SrCoIrO6 (P312)

SrCoIrO6 was modelled from SrIr2O6 (P-31m; itself a constructed crystal) by replacing 50% of the Ir by Co in an ordered pattern.

How was it computed?
Structure relaxed by r2SCAN in our DFT code. Also run on that structure: r2SCAN+SOC (VASP). Relaxed separately: PBEsol (our DFT code).

Computing times, on virtual CPUs of a shared AMD EPYC server
Method | k-points | One run
r2SCAN (our DFT code) | 7×7×6 | 57 s on 1 CPU
r2SCAN (VASP) | 7×7×6 | not given
PBEsol (our DFT code) | 7×7×6 | 36 s on 1 CPU
r2SCAN+SOC (VASP) | 7×7×6 | not given
r2SCAN-L (VASP) | 7×7×6 | not given
r2SCAN+rVV10 (our DFT code) | 7×7×6 | 34 s on 1 CPU
HSE06 (our DFT code) | 7×7×6 | 65 s on 4 CPUs
PBEsol+DMFT (w2dynamics) | 10×10×8 | not given
One run is the wall time to compute the 9-atom cell from scratch, at fixed geometry with those k-points, plus any analysis of its bands, orbitals and charges, which differs between methods. DMFT's k-points and times are for primitive cells, which can have fewer atoms, and one run covers its bands and all the iterations of its loop.

The properties listed below are for a state with no moment on Co. The density of states is a broadened average over interpolated bands, and can be 20% or more from the value at the Fermi level itself.

What does the calculation predict?
Property | Method and value
Formation energy (eV/atom) | r2SCAN gives −1.459, PBEsol gives −1.389
Volume per atom (Å³) | r2SCAN gives 12.97, PBEsol gives 12.82
Bulk modulus (GPa) | PBEsol gives 105
Density of states within 0.4 eV of E_F (states/eV per atom) | r2SCAN gives 0.59, PBEsol gives 0.71, r2SCAN+SOC gives 0.52
Shear modulus (GPa) | PBEsol gives 42
Debye temperature from elasticity (K) | PBEsol gives 369

It has no band gap in r2SCAN, and the states at the Fermi level are mainly O p and Ir d. Dynamical mean-field theory (PBEsol+DMFT in w2dynamics; U = 8.1 eV and J = 0.88 eV on Co d; a static U of 8 eV on O p) describes the paramagnet at 600 K. Such results depend on U and J, and some true Mott insulators stay metals. The paramagnet is a Fermi liquid. It has a mass enhancement of 1.0 and no large unscreened d moment.

What is known of its stability?
At 0 K, r2SCAN finds no imaginary vibration at the zone centre. Its r2SCAN energy of mixing from SrIr2O6 and SrCo2O6 in the P-31m structure is −46 meV/atom.

Where are the atoms?
The crystal is trigonal (P312). Its primitive cell in POSCAR format:
SrCoIrO6
1.0
2.5248 4.3731 0
2.5248 -4.3731 0
0 0 -5.285
O Sr Co Ir
6 1 1 1
Direct
0.3866 0.9916 0.3014
0.605 0.9916 0.6986
0.0084 0.395 0.3014
0.0084 0.6134 0.6986
0.605 0.6134 0.3014
0.3866 0.395 0.6986
0 0 0
0.3333 0.6667 0.5
0.6667 0.3333 0.5